Relaxed structures from a DFT study of an adlayer of EtCp on Ni-terminated δ-Ni2Si(100) (axes b < a < c)

They can include metastable forms and reference structures, such as a clean host or a free molecule. Learned potentials proposed many of the starting structures, and made any amorphous part.

A slab (C35H45Ni72Si36), relaxed in rev-vdW-DF2 with the first 48 atoms held:
188
Lattice="13.1821 0 0 -5.6624 11.904 0 0 0 27.5" pbc="T T F"
Ni -0.02 1.707 6
Ni 10.021 3.691 6
Ni 6.881 5.675 6
Ni 3.74 7.659 6
Ni 0.599 9.643 6
Ni -2.542 11.627 6
Ni 4.464 1.849 6.646
Ni 1.323 3.833 6.646
Ni -1.818 5.817 6.646
Ni 8.223 7.801 6.646
Ni 5.083 9.785 6.646
Ni 1.942 11.769 6.646
Si 8.826 1.8 6.872
Si 5.686 3.784 6.872
Si 2.545 5.768 6.872
Si -0.596 7.752 6.872
Si -3.737 9.736 6.872
Si 6.305 11.72 6.872
Si 2.235 1.8 7.232
Si -0.905 3.784 7.232
Si 9.136 5.768 7.232
Si 5.995 7.752 7.232
Si 2.854 9.736 7.232
Si -0.286 11.72 7.232
Ni 11.055 1.849 7.459
Ni 7.914 3.833 7.459
Ni 4.773 5.817 7.459
Ni 1.632 7.801 7.459
Ni -1.508 9.785 7.459
Ni -4.649 11.769 7.459
Ni 6.571 1.707 8.104
Ni 3.43 3.691 8.104
Ni 0.289 5.675 8.104
Ni -2.851 7.659 8.104
Ni 7.19 9.643 8.104
Ni 4.049 11.627 8.104
Ni 3.47 0.277 8.508
Ni 0.33 2.261 8.508
Ni 10.371 4.245 8.508
Ni 7.23 6.229 8.508
Ni 4.09 8.213 8.508
Ni 0.949 10.197 8.508
Ni 12.169 0.135 9.154
Ni 9.028 2.119 9.154
Ni 5.887 4.103 9.154
Ni 2.747 6.087 9.154
Ni -0.394 8.071 9.154
Ni -3.535 10.055 9.154
Si 1.517 4.142 9.23
Si 4.676 2.152 9.344
Si 8.432 8.109 9.332
Si 5.283 10.1 9.299
Si 7.785 0.181 9.364
Si -1.636 6.136 9.361
Si 1.213 0.165 9.721
Si 11.231 2.137 9.794
Si 8.09 4.111 9.771
Si 4.974 6.11 9.77
Si 1.807 8.096 9.773
Si -1.334 10.067 9.776
Ni 2.426 2.095 9.876
Ni -0.724 4.077 9.874
Ni 6.196 8.065 9.907
Ni 3.047 10.033 9.909
Ni 5.54 0.093 9.972
Ni 9.31 6.049 9.963
Ni 9.989 0.245 10.547
Ni -2.533 8.129 10.542
Ni 6.879 2.184 10.571
Ni 3.793 4.165 10.577
Ni 0.554 6.211 10.573
Ni 7.586 10.224 10.599
Ni 10.06 3.767 11.049
Ni 6.946 5.766 11.043
Ni 3.802 7.745 11.034
Ni 0.661 9.731 11.032
Ni 0.044 1.669 11.066
Ni -2.602 11.664 11.078
Ni 1.304 3.814 11.418
Ni 5.129 9.794 11.524
Ni 4.432 1.809 11.579
Ni -1.82 5.778 11.619
Ni 8.236 7.824 11.569
Ni 1.922 11.764 11.621
Si 2.545 5.779 11.842
Si 5.619 3.736 12.118
Ni 7.888 3.812 12.145
Ni -1.502 9.731 12.129
Si 6.316 11.686 12.052
Si 8.785 1.734 12.189
Si 2.206 1.795 12.164
Ni 11.052 1.845 12.215
Si -0.889 3.771 12.181
Ni 4.784 5.819 12.19
Si -0.608 7.642 12.217
Ni 1.638 7.82 12.195
Si 6.028 7.78 12.245
Si -3.767 9.718 12.172
Si 2.908 9.752 12.23
Si 9.116 5.769 12.375
Si -0.266 11.664 12.376
Ni -4.637 11.795 12.692
Ni -2.806 7.675 12.921
Ni 4.133 11.602 12.946
Ni 6.504 1.776 12.994
Ni 3.219 3.789 12.971
Ni 0.478 5.556 12.975
Ni 7.212 9.664 13.01
H 4.238 1.885 14.307
H 7.736 6.204 14.386
C -0.693 11.646 14.398
C 5.092 1.228 14.457
C 8.799 5.95 14.475
H 3.57 7.613 14.546
H -1.691 11.194 14.457
H 2.886 11.885 14.549
H -0.058 0.879 14.643
C 2.034 3.575 14.68
C 0.84 4.455 14.685
C -5.183 11.831 14.706
C 9.79 7.002 14.798
H -3.65 8.071 14.816
H 1.45 9.351 14.881
H 6.167 10.518 14.864
C 7.263 10.562 14.859
C 3.912 11.741 14.935
H 1.945 2.526 14.963
H -0.131 4.072 14.993
C 3.168 4.4 14.981
C 1.304 5.784 14.951
H 5.515 6.04 14.975
H 10.216 1.992 15.149
C 2.728 5.753 15.11
C 6.233 1.53 15.235
H 8.709 3.819 15.174
C 9.23 4.777 15.189
H -0.262 9.102 15.156
H 4.141 4.043 15.323
H 0.685 6.626 15.267
C 0.353 11.134 15.278
C 3.584 6.934 15.424
C -3.971 11.671 15.447
C 0.604 9.681 15.522
H 2.447 0.538 15.604
C 10.232 0.983 15.555
H 6.519 2.527 15.574
C -2.424 6.409 15.621
H 3.739 9.621 15.68
C 8.066 9.713 15.659
C 6.739 0.301 15.779
C 5.029 6.608 15.787
C 4.128 10.625 15.833
C 10.414 5.051 15.876
H 5.606 7.533 15.935
H -1.562 6.928 16.042
H 7.769 8.72 15.998
C -3.916 10.383 16.006
H -1.479 3.363 16.233
H 3.107 7.507 16.24
H -2.129 9.225 16.17
H 7.571 0.235 16.477
C 10.828 0.558 16.722
H 5.094 6.01 16.709
C 11.125 4.109 16.808
C -2.782 9.835 16.821
C 4.884 11.054 16.911
C 0.906 9.344 16.985
H 1.039 8.259 17.122
H -2.154 10.675 17.162
H 10.364 3.514 17.34
H -0.299 5.308 17.324
H 1.827 9.841 17.323
H 11.425 1.17 17.398
H 0.084 9.669 17.641
H -3.804 8.111 17.696
H 5.636 9.222 17.706
C -1.136 4.793 17.819
C -3.216 8.984 18.018
C 5.336 10.218 18.076
H 7.344 11.047 18.24
H -1.686 5.536 18.417
H -0.705 4.054 18.509
H -2.339 8.605 18.564
H -3.83 9.569 18.717
H 4.478 10.032 18.75
C 6.48 10.83 18.885
H 6.171 11.772 19.364
H 6.807 10.146 19.681

A slab (C35H45Ni72Si36), relaxed in rev-vdW-DF2 with the first 48 atoms held:
188
Lattice="13.1821 0 0 -5.6624 11.904 0 0 0 27.5" pbc="T T F"
Ni -0.02 1.707 6
Ni 10.021 3.691 6
Ni 6.881 5.675 6
Ni 3.74 7.659 6
Ni 0.599 9.643 6
Ni -2.542 11.627 6
Ni 4.464 1.849 6.646
Ni 1.323 3.833 6.646
Ni -1.818 5.817 6.646
Ni 8.223 7.801 6.646
Ni 5.083 9.785 6.646
Ni 1.942 11.769 6.646
Si 8.826 1.8 6.872
Si 5.686 3.784 6.872
Si 2.545 5.768 6.872
Si -0.596 7.752 6.872
Si -3.737 9.736 6.872
Si 6.305 11.72 6.872
Si 2.235 1.8 7.232
Si -0.905 3.784 7.232
Si 9.136 5.768 7.232
Si 5.995 7.752 7.232
Si 2.854 9.736 7.232
Si -0.286 11.72 7.232
Ni 11.055 1.849 7.459
Ni 7.914 3.833 7.459
Ni 4.773 5.817 7.459
Ni 1.632 7.801 7.459
Ni -1.508 9.785 7.459
Ni -4.649 11.769 7.459
Ni 6.571 1.707 8.104
Ni 3.43 3.691 8.104
Ni 0.289 5.675 8.104
Ni -2.851 7.659 8.104
Ni 7.19 9.643 8.104
Ni 4.049 11.627 8.104
Ni 3.47 0.277 8.508
Ni 0.33 2.261 8.508
Ni 10.371 4.245 8.508
Ni 7.23 6.229 8.508
Ni 4.09 8.213 8.508
Ni 0.949 10.197 8.508
Ni 12.169 0.135 9.154
Ni 9.028 2.119 9.154
Ni 5.887 4.103 9.154
Ni 2.747 6.087 9.154
Ni -0.394 8.071 9.154
Ni -3.535 10.055 9.154
Si 1.516 4.146 9.233
Si 4.678 2.164 9.319
Si 8.433 8.123 9.32
Si 5.278 10.102 9.296
Si 7.802 0.184 9.351
Si -1.618 6.147 9.36
Si 1.213 0.153 9.738
Si 11.228 2.131 9.788
Si 8.093 4.118 9.773
Si 4.969 6.101 9.774
Si 1.798 8.087 9.781
Si -1.333 10.072 9.775
Ni 5.565 0.117 9.914
Ni 2.421 2.089 9.857
Ni -0.726 4.072 9.873
Ni 9.336 6.083 9.912
Ni 6.188 8.059 9.891
Ni 3.039 10.017 9.915
Ni 9.986 0.232 10.549
Ni 6.923 2.247 10.643
Ni 3.783 4.155 10.569
Ni 0.553 6.201 10.58
Ni 7.577 10.207 10.597
Ni -2.466 8.203 10.673
Ni 10.009 3.741 11.023
Ni 6.958 5.708 11.03
Ni 0.579 9.693 11.027
Ni 0.027 1.661 11.069
Ni 3.781 7.717 11.054
Ni -2.587 11.575 11.089
Ni 1.304 3.796 11.415
Ni 4.409 1.78 11.526
Ni 8.212 7.796 11.531
Ni 5.108 9.783 11.517
Ni -1.8 5.751 11.606
Ni 1.934 11.718 11.586
Si 2.545 5.763 11.87
Si 6.292 11.682 12.04
Si 2.189 1.754 12.13
Si 8.745 1.704 12.247
Ni 11.017 1.838 12.199
Si -0.901 3.741 12.178
Si 5.598 3.651 12.174
Si 9.14 5.689 12.208
Ni 4.797 5.764 12.178
Ni 1.593 7.807 12.203
Si 5.984 7.751 12.201
Si -3.771 9.642 12.21
Si 2.888 9.727 12.244
Si -0.288 11.625 12.22
Si -0.67 7.604 12.316
Ni 7.867 3.798 12.414
Ni -1.512 9.726 12.477
Ni -4.644 11.736 12.626
Ni 6.443 1.599 13.019
Ni 3.242 3.713 12.951
Ni 0.479 5.513 12.986
Ni -2.945 7.528 13.046
Ni 7.178 9.631 12.989
Ni 4.123 11.586 12.967
H 4.042 1.349 14.142
C 8.635 5.084 14.233
H 7.852 7.215 14.222
C 4.923 0.727 14.287
H 7.635 4.613 14.334
C 8.725 6.574 14.321
C -0.83 11.133 14.265
H -1.841 10.681 14.352
H -0.051 0.749 14.553
C 2.05 3.443 14.643
H 3.657 7.459 14.571
H 8.649 0.217 14.679
C 0.874 4.346 14.661
C -5.143 11.723 14.659
H 1.242 8.841 14.8
H 6.245 10.346 14.824
H 1.936 2.393 14.91
C 1.37 5.66 14.943
H 5.6 5.892 14.943
C 7.34 10.442 14.866
H -0.101 3.973 14.974
C 3.202 4.236 14.966
C 9.736 4.598 15.043
C 3.96 11.697 14.978
C 6.025 1.079 15.122
C 2.793 5.598 15.103
C 9.882 6.894 15.085
H 9.938 3.541 15.212
H -0.441 8.654 15.229
C 0.214 10.672 15.165
H 4.164 3.848 15.306
H 0.774 6.511 15.27
C 3.667 6.762 15.434
H 3.342 9.566 15.399
H 10.749 1.684 15.48
H 6.202 2.074 15.537
H -3.122 7.865 15.545
C 0.463 9.236 15.491
C -3.956 11.653 15.456
H 2.426 0.554 15.59
C 10.457 5.656 15.562
C 10.527 0.649 15.733
C 3.946 10.422 15.689
C 0.896 11.771 15.669
C 5.112 6.416 15.782
C 8.129 9.68 15.752
H 5.685 7.333 15.981
C -3.897 10.416 16.114
H 7.86 8.701 16.151
H 3.204 7.326 16.264
H -0.905 6.367 16.436
H 1.705 11.727 16.395
H -1.172 4.628 16.634
C -1.676 5.604 16.628
H -2.036 9.448 16.595
H -0.289 2.072 16.721
H 5.173 5.771 16.673
C 4.794 10.512 16.766
C 5.377 11.843 16.8
C 0.869 8.983 16.946
H 1.016 7.909 17.134
C -2.856 9.986 17.107
H 1.806 9.499 17.198
H -1.695 11.833 17.262
H 5.021 9.719 17.482
H 0.092 9.342 17.637
C -0.738 1.859 17.704
H 7.283 11.66 17.722
C 12.043 0.39 17.816
H 11.57 2.518 17.828
H -3.31 9.251 17.794
C -2.259 11.145 17.91
C -2.283 5.859 18.019
H -2.786 6.837 18.059
H 10.154 5.087 18.263
H -3.051 11.72 18.413
H 0.002 2.129 18.472
H -1.564 10.776 18.678
H 11.65 0.188 18.829
H -1.502 5.844 18.794

A slab (C35H45Ni72Si36), relaxed in rev-vdW-DF2 with the first 48 atoms held:
188
Lattice="13.1821 0 0 -5.6624 11.904 0 0 0 27.5" pbc="T T F"
Ni -0.02 1.707 6
Ni 10.021 3.691 6
Ni 6.881 5.675 6
Ni 3.74 7.659 6
Ni 0.599 9.643 6
Ni -2.542 11.627 6
Ni 4.464 1.849 6.646
Ni 1.323 3.833 6.646
Ni -1.818 5.817 6.646
Ni 8.223 7.801 6.646
Ni 5.083 9.785 6.646
Ni 1.942 11.769 6.646
Si 8.826 1.8 6.872
Si 5.686 3.784 6.872
Si 2.545 5.768 6.872
Si -0.596 7.752 6.872
Si -3.737 9.736 6.872
Si 6.305 11.72 6.872
Si 2.235 1.8 7.232
Si -0.905 3.784 7.232
Si 9.136 5.768 7.232
Si 5.995 7.752 7.232
Si 2.854 9.736 7.232
Si -0.286 11.72 7.232
Ni 11.055 1.849 7.459
Ni 7.914 3.833 7.459
Ni 4.773 5.817 7.459
Ni 1.632 7.801 7.459
Ni -1.508 9.785 7.459
Ni -4.649 11.769 7.459
Ni 6.571 1.707 8.104
Ni 3.43 3.691 8.104
Ni 0.289 5.675 8.104
Ni -2.851 7.659 8.104
Ni 7.19 9.643 8.104
Ni 4.049 11.627 8.104
Ni 3.47 0.277 8.508
Ni 0.33 2.261 8.508
Ni 10.371 4.245 8.508
Ni 7.23 6.229 8.508
Ni 4.09 8.213 8.508
Ni 0.949 10.197 8.508
Ni 12.169 0.135 9.154
Ni 9.028 2.119 9.154
Ni 5.887 4.103 9.154
Ni 2.747 6.087 9.154
Ni -0.394 8.071 9.154
Ni -3.535 10.055 9.154
Si 7.806 0.182 9.334
Si 4.671 2.166 9.343
Si 1.524 4.157 9.322
Si -1.632 6.136 9.328
Si 8.426 8.116 9.333
Si 5.282 10.097 9.262
Si 1.208 0.169 9.723
Si 11.238 2.146 9.785
Si 8.082 4.103 9.777
Si 4.968 6.106 9.786
Si 1.821 8.096 9.75
Si -1.335 10.07 9.78
Ni 5.561 0.094 9.893
Ni 2.423 2.102 9.884
Ni -0.718 4.092 9.915
Ni 9.308 6.056 9.943
Ni 6.193 8.059 9.89
Ni 3.04 10.024 9.889
Ni 3.776 4.183 10.535
Ni 10.023 0.227 10.566
Ni 6.862 2.163 10.584
Ni 0.629 6.247 10.602
Ni -2.566 8.175 10.56
Ni 7.611 10.226 10.627
Ni -2.591 11.672 11.04
Ni 0.044 1.687 11.05
Ni 10.056 3.761 11.064
Ni 6.944 5.74 11.059
Ni 3.72 7.675 11.058
Ni 0.652 9.647 11.059
Ni 1.259 3.832 11.545
Ni 5.09 9.744 11.451
Ni 4.464 1.792 11.587
Ni -1.863 5.824 11.564
Ni 8.2 7.826 11.566
Ni 1.957 11.716 11.566
Si 6.318 11.666 12.017
Si 8.815 1.682 12.139
Ni 7.876 3.758 12.135
Si 2.512 5.701 12.072
Si -0.653 7.707 12.053
Si 2.214 1.808 12.164
Ni 11.065 1.831 12.207
Si 5.621 3.669 12.248
Ni 4.775 5.766 12.208
Si 5.976 7.726 12.217
Si -3.82 9.723 12.22
Si 2.901 9.695 12.2
Ni -1.534 9.785 12.188
Si -0.298 11.691 12.187
Si -0.946 3.801 12.256
Si 9.106 5.754 12.326
Ni 1.621 7.782 12.486
Ni -4.629 11.802 12.665
Ni 3.379 3.66 12.878
Ni 0.238 5.655 12.975
Ni -2.865 7.707 12.961
Ni 7.025 9.635 12.989
Ni 4.155 11.509 12.994
Ni 6.607 1.612 13.075
H 2.763 0.897 14.288
H 7.846 5.969 14.341
C 8.949 6 14.355
C 1.823 0.377 14.536
C 1.55 7.692 14.55
H 1.553 11.414 14.586
H 11.638 0.398 14.676
C 0.303 6.943 14.668
C 5.467 11.34 14.669
C 6.656 0.419 14.795
H -0.669 7.419 14.755
H 1.582 8.761 14.774
C 6.229 10.079 14.811
H 0.406 2.111 14.891
H 2.636 3.477 14.915
H 9.53 3.875 14.855
C 2.6 6.77 14.946
H 3.66 7.002 14.927
C 9.528 7.272 14.902
H 8.979 8.219 14.896
C 0.614 5.605 15.036
C 7.229 1.711 15.079
H 8.291 1.956 15.082
C 9.643 4.936 15.076
H 7.286 10.155 15.123
H -2.883 10.324 15.146
C 4.151 11.109 15.137
C 0.803 1.159 15.247
C 2.053 5.53 15.224
H 6.129 7.17 15.236
C 5.32 0.431 15.344
H -1.039 11.501 15.3
H -0.103 4.88 15.417
C -3.61 11.1 15.381
H 3.452 11.891 15.433
C 5.344 9.154 15.494
H 5.895 4.593 15.649
C 2.777 4.304 15.665
H 3.855 4.511 15.715
C 4.11 9.759 15.651
C 6.24 2.485 15.768
C 5.081 1.672 15.92
C -2.752 6.926 15.917
C 10.521 5.496 15.974
H 11.292 2.056 16.065
C 5.763 7.825 16.05
H 3.248 9.307 16.141
H 7.503 4.143 16.195
C 6.44 3.87 16.289
C 0.441 0.493 16.396
H 4.145 1.972 16.381
H 4.892 7.319 16.495
C -4.413 11.189 16.486
H -2.001 4.944 16.643
H -2.181 8.891 16.552
H 7.731 8.487 16.728
H -1.004 7.627 16.934
C -2.085 7.848 16.892
H 1.173 3.666 16.998
C 2.259 3.818 17.028
C 11.756 2.106 17.063
H -0.776 2.993 17.079
C 6.854 7.956 17.12
H 2.705 2.864 17.338
H -4.472 10.472 17.307
C 12.546 0.838 17.38
H 6.185 11.885 17.442
H 7.192 6.967 17.464
C 5.992 4.036 17.747
H 10.954 2.265 17.799
H 2.475 4.575 17.798
H 4.929 3.792 17.876
H 6.479 8.52 17.989
H 6.142 5.071 18.087
C -2.662 7.708 18.311
H -3.732 7.955 18.333
H -0.193 0.922 18.39
H 6.568 3.371 18.406
H -2.548 6.679 18.682
H -2.138 8.38 19.006

A slab (C35H45Ni72Si36), relaxed in rev-vdW-DF2 with the first 48 atoms held:
188
Lattice="13.1821 0 0 -5.6624 11.904 0 0 0 27.5" pbc="T T F"
Ni -0.02 1.707 6
Ni 10.021 3.691 6
Ni 6.881 5.675 6
Ni 3.74 7.659 6
Ni 0.599 9.643 6
Ni -2.542 11.627 6
Ni 4.464 1.849 6.646
Ni 1.323 3.833 6.646
Ni -1.818 5.817 6.646
Ni 8.223 7.801 6.646
Ni 5.083 9.785 6.646
Ni 1.942 11.769 6.646
Si 8.826 1.8 6.872
Si 5.686 3.784 6.872
Si 2.545 5.768 6.872
Si -0.596 7.752 6.872
Si -3.737 9.736 6.872
Si 6.305 11.72 6.872
Si 2.235 1.8 7.232
Si -0.905 3.784 7.232
Si 9.136 5.768 7.232
Si 5.995 7.752 7.232
Si 2.854 9.736 7.232
Si -0.286 11.72 7.232
Ni 11.055 1.849 7.459
Ni 7.914 3.833 7.459
Ni 4.773 5.817 7.459
Ni 1.632 7.801 7.459
Ni -1.508 9.785 7.459
Ni -4.649 11.769 7.459
Ni 6.571 1.707 8.104
Ni 3.43 3.691 8.104
Ni 0.289 5.675 8.104
Ni -2.851 7.659 8.104
Ni 7.19 9.643 8.104
Ni 4.049 11.627 8.104
Ni 3.47 0.277 8.508
Ni 0.33 2.261 8.508
Ni 10.371 4.245 8.508
Ni 7.23 6.229 8.508
Ni 4.09 8.213 8.508
Ni 0.949 10.197 8.508
Ni 12.169 0.135 9.154
Ni 9.028 2.119 9.154
Ni 5.887 4.103 9.154
Ni 2.747 6.087 9.154
Ni -0.394 8.071 9.154
Ni -3.535 10.055 9.154
Si 1.516 4.146 9.233
Si 4.678 2.163 9.322
Si 8.432 8.124 9.319
Si 5.279 10.102 9.297
Si 7.801 0.184 9.352
Si -1.618 6.146 9.358
Si 1.213 0.154 9.736
Si 11.23 2.131 9.788
Si 8.093 4.119 9.773
Si 4.969 6.103 9.773
Si 1.799 8.088 9.779
Si -1.334 10.07 9.783
Ni 5.565 0.117 9.92
Ni 2.422 2.09 9.859
Ni -0.725 4.072 9.873
Ni 9.335 6.082 9.908
Ni 6.187 8.061 9.891
Ni 3.04 10.02 9.916
Ni 9.989 0.234 10.55
Ni 6.926 2.25 10.641
Ni 3.784 4.156 10.569
Ni 0.552 6.203 10.579
Ni 7.578 10.211 10.601
Ni -2.475 8.192 10.661
Ni 10.011 3.741 11.022
Ni 6.956 5.712 11.028
Ni 0.588 9.701 11.025
Ni 0.03 1.663 11.069
Ni 3.782 7.723 11.053
Ni -2.587 11.587 11.086
Ni 1.306 3.8 11.416
Ni 4.413 1.783 11.532
Ni 8.21 7.801 11.53
Ni 5.111 9.788 11.521
Ni -1.8 5.751 11.604
Ni 1.939 11.726 11.59
Si 2.546 5.769 11.864
Si 6.296 11.685 12.049
Si 2.192 1.761 12.133
Si 8.751 1.712 12.244
Ni 11.022 1.841 12.199
Si -0.897 3.744 12.18
Si 5.602 3.661 12.163
Si 9.138 5.695 12.201
Ni 4.796 5.772 12.178
Ni 1.594 7.813 12.201
Si 5.985 7.758 12.204
Si -3.774 9.648 12.205
Si 2.89 9.733 12.247
Si -0.277 11.627 12.233
Si -0.669 7.604 12.312
Ni 7.871 3.805 12.412
Ni -1.515 9.722 12.439
Ni -4.64 11.744 12.632
Ni 6.45 1.618 13.015
Ni 3.242 3.726 12.953
Ni 0.481 5.521 12.985
Ni -2.944 7.53 13.038
Ni 7.179 9.639 12.998
Ni 4.126 11.592 12.969
H 4.058 1.405 14.142
C 8.624 5.082 14.231
H 7.85 7.216 14.214
C 4.936 0.78 14.29
H 7.622 4.615 14.328
C 8.72 6.571 14.311
H -1.826 10.732 14.341
C -0.818 11.186 14.26
H -0.054 0.746 14.569
H 3.659 7.492 14.559
H 8.652 0.239 14.684
C 2.058 3.472 14.651
C 0.881 4.374 14.667
C -5.128 11.731 14.666
H 1.216 8.871 14.819
H 1.946 2.424 14.924
C 1.376 5.69 14.94
H 5.606 5.933 14.948
H 6.287 10.319 14.853
C 7.382 10.437 14.885
H -0.093 4.002 14.984
C 3.21 4.269 14.966
C 9.721 4.595 15.043
C 3.963 11.719 14.978
C 6.036 1.126 15.128
C 2.799 5.631 15.098
C 9.881 6.888 15.072
H 9.917 3.537 15.219
C 0.216 10.721 15.171
H 4.174 3.884 15.305
H 0.781 6.543 15.263
H -0.471 8.716 15.251
C 3.668 6.8 15.426
H 3.342 9.592 15.414
C -3.926 11.676 15.443
H 10.763 1.705 15.461
H 6.222 2.121 15.537
H -3.12 7.861 15.527
C 0.444 9.283 15.507
H 2.458 0.579 15.564
C 10.449 5.651 15.556
C 10.54 0.672 15.721
C 3.954 10.446 15.694
C 0.899 11.816 15.68
C 5.113 6.461 15.782
C 8.196 9.686 15.759
H 5.682 7.382 15.976
C -3.832 10.442 16.096
H 7.945 8.701 16.152
H 3.199 7.366 16.251
H -0.891 6.333 16.406
H 1.704 11.769 16.411
H -1.205 4.609 16.647
C -1.682 5.598 16.62
H -0.297 2.122 16.699
H 5.173 5.823 16.678
H -2.229 9.149 16.741
C 4.813 10.538 16.761
C 5.399 11.869 16.785
C 0.846 9.037 16.963
C -2.758 10.061 17.072
H -1.995 10.857 17.092
H 0.966 7.961 17.164
H 1.796 9.531 17.209
H 5.046 9.748 17.478
C -0.725 1.891 17.688
H 0.079 9.424 17.651
H 7.324 11.699 17.668
C 12.078 0.416 17.787
H 11.578 2.537 17.837
C -2.276 5.904 18.005
H -2.753 6.894 18.024
H 10.143 5.158 18.272
H 0.027 2.16 18.444
H -4.061 9.033 18.498
C -3.3 9.829 18.489
H 11.706 0.194 18.805
H -1.492 5.889 18.778
H -3.771 10.743 18.88
H -2.495 9.534 19.178

A slab (C42H54Ni72Si36), relaxed in rev-vdW-DF2 with the first 48 atoms held:
204
Lattice="13.1821 0 0 -5.6624 11.904 0 0 0 27.5" pbc="T T F"
Ni -0.02 1.707 6
Ni 10.021 3.691 6
Ni 6.881 5.675 6
Ni 3.74 7.659 6
Ni 0.599 9.643 6
Ni -2.542 11.627 6
Ni 4.464 1.849 6.646
Ni 1.323 3.833 6.646
Ni -1.818 5.817 6.646
Ni 8.223 7.801 6.646
Ni 5.083 9.785 6.646
Ni 1.942 11.769 6.646
Si 8.826 1.8 6.872
Si 5.686 3.784 6.872
Si 2.545 5.768 6.872
Si -0.596 7.752 6.872
Si -3.737 9.736 6.872
Si 6.305 11.72 6.872
Si 2.235 1.8 7.232
Si -0.905 3.784 7.232
Si 9.136 5.768 7.232
Si 5.995 7.752 7.232
Si 2.854 9.736 7.232
Si -0.286 11.72 7.232
Ni 11.055 1.849 7.459
Ni 7.914 3.833 7.459
Ni 4.773 5.817 7.459
Ni 1.632 7.801 7.459
Ni -1.508 9.785 7.459
Ni -4.649 11.769 7.459
Ni 6.571 1.707 8.104
Ni 3.43 3.691 8.104
Ni 0.289 5.675 8.104
Ni -2.851 7.659 8.104
Ni 7.19 9.643 8.104
Ni 4.049 11.627 8.104
Ni 3.47 0.277 8.508
Ni 0.33 2.261 8.508
Ni 10.371 4.245 8.508
Ni 7.23 6.229 8.508
Ni 4.09 8.213 8.508
Ni 0.949 10.197 8.508
Ni 12.169 0.135 9.154
Ni 9.028 2.119 9.154
Ni 5.887 4.103 9.154
Ni 2.747 6.087 9.154
Ni -0.394 8.071 9.154
Ni -3.535 10.055 9.154
Si 1.521 4.137 9.25
Si 7.806 0.179 9.323
Si 4.671 2.16 9.325
Si -1.622 6.139 9.302
Si 8.413 8.113 9.319
Si 5.274 10.088 9.358
Si 8.1 4.148 9.739
Si 1.204 0.15 9.777
Si 11.227 2.167 9.752
Si 4.958 6.109 9.769
Si 1.825 8.105 9.773
Si -1.299 10.086 9.753
Ni 5.581 0.125 9.929
Ni 2.425 2.069 9.88
Ni -0.724 4.089 9.875
Ni 9.331 6.072 9.909
Ni 6.177 8.034 9.973
Ni 3.035 10.04 9.952
Ni 3.743 4.149 10.528
Ni 7.502 10.137 10.531
Ni 10.068 0.272 10.566
Ni 6.914 2.292 10.585
Ni 0.628 6.213 10.551
Ni -2.51 8.223 10.578
Ni -0.084 1.746 11.047
Ni 9.952 3.682 11.085
Ni 6.947 5.673 11.061
Ni 3.743 7.758 11.068
Ni 0.616 9.662 11.076
Ni -2.458 11.591 11.072
Ni 1.282 3.764 11.432
Ni -1.839 5.771 11.524
Ni 4.443 1.818 11.561
Ni 8.218 7.786 11.552
Ni 5.028 9.779 11.619
Ni 1.957 11.766 11.573
Si 2.499 5.686 11.943
Si 8.773 1.789 12.04
Si -0.621 7.65 11.988
Si 6.272 11.695 11.978
Ni 4.744 5.784 12.108
Si -3.758 9.674 12.093
Si 2.224 1.786 12.192
Si 5.606 3.709 12.163
Si -0.95 3.764 12.179
Si 9.128 5.761 12.229
Si -0.267 11.692 12.249
Ni -4.643 11.767 12.171
Ni 1.592 7.731 12.402
Si 5.965 7.729 12.378
Si 2.799 9.778 12.366
Ni 11.012 1.885 12.519
Ni -1.506 9.714 12.509
Ni 7.857 3.845 12.613
Ni 3.31 3.697 12.942
Ni 0.326 5.495 12.91
Ni 7.191 9.713 12.885
Ni 6.543 1.692 12.963
Ni -2.838 7.607 12.978
Ni 4.088 11.747 13.002
H 7.26 6.792 14.147
H 12.23 1.587 14.256
H 2.845 7.084 14.342
C 2.706 9.334 14.338
C 6.495 7.544 14.382
H -0.505 9.334 14.435
C -1.581 9.133 14.521
H 3.8 9.406 14.494
C 11.18 1.462 14.564
H 8.903 3.539 14.613
C 2.235 7.946 14.598
H 8.012 9.235 14.611
C 7.816 3.407 14.661
C 2.527 4.575 14.674
C 1.068 4.814 14.71
H 5.612 11.124 14.669
C 7.232 2.068 14.839
C 6.989 8.866 14.823
C 10.695 0.117 14.9
H 7.865 1.18 14.882
H 3.264 5.349 14.877
H -1.419 6.892 14.864
C -2.048 7.787 14.887
H 0.858 0.566 15
C 2.731 3.21 14.998
H 0.665 5.774 15.054
H 3.694 2.782 15.249
C 0.49 3.589 15.189
C -2.432 10.05 15.243
H -2.368 11.13 15.16
C 1.461 2.61 15.331
H 4.91 6.253 15.304
C 5.453 7.195 15.33
C 1.936 10.158 15.268
H 1.986 11.241 15.305
H 4.344 0.964 15.375
H -0.561 3.474 15.419
C 6.976 4.299 15.394
C 10.612 2.337 15.545
H 7.151 5.36 15.523
C 6.055 2.212 15.626
H 10.747 3.419 15.593
C 1.357 8.001 15.675
C 1.295 1.197 15.804
C -3.13 7.933 15.788
C 5.909 3.589 15.941
H 9.366 5.917 15.861
H 5.751 0.145 15.986
H 2.295 0.778 15.987
C 6.268 9.23 15.953
C -3.347 9.329 15.995
C 9.92 0.238 16.075
C 5.185 1.082 16.081
C 1.174 9.353 16.097
H 0.926 7.15 16.199
C 5.32 8.202 16.271
C 9.859 1.599 16.464
H 5.104 4.024 16.534
C 9.362 6.816 16.501
H 6.418 10.133 16.546
H -4.131 9.751 16.625
H 3.822 11.31 16.625
H 8.306 7.082 16.681
H -0.571 1.41 16.933
H -0.693 9.957 16.953
C 0.459 1.057 17.081
H 3.338 6.347 17.142
H 3.53 8.859 17.236
H 8.308 2.817 17.283
C 0.348 9.776 17.278
H 0.413 0.004 17.402
C 4.635 1.238 17.5
C 4.409 8.226 17.463
H 3.986 2.123 17.587
C 9.13 2.172 17.645
H -2.108 6.154 17.689
H 0.725 10.741 17.651
H 4.037 0.359 17.785
C 10.033 6.478 17.843
H 0.906 1.642 17.9
C 3.938 6.845 17.919
H 7.841 0.474 18.097
H -0.127 7.809 18.117
H 5.451 1.349 18.231
H 9.814 2.847 18.189
H 4.796 6.195 18.154
H 4.934 8.735 18.291
H 9.494 5.665 18.353
C 0.333 8.76 18.424
H -3.134 7.354 18.509
C 8.568 1.126 18.605
H 3.311 6.92 18.82
H 1.35 8.544 18.784
H 9.364 0.482 19.011
H -0.252 9.148 19.27
H 8.054 1.603 19.451
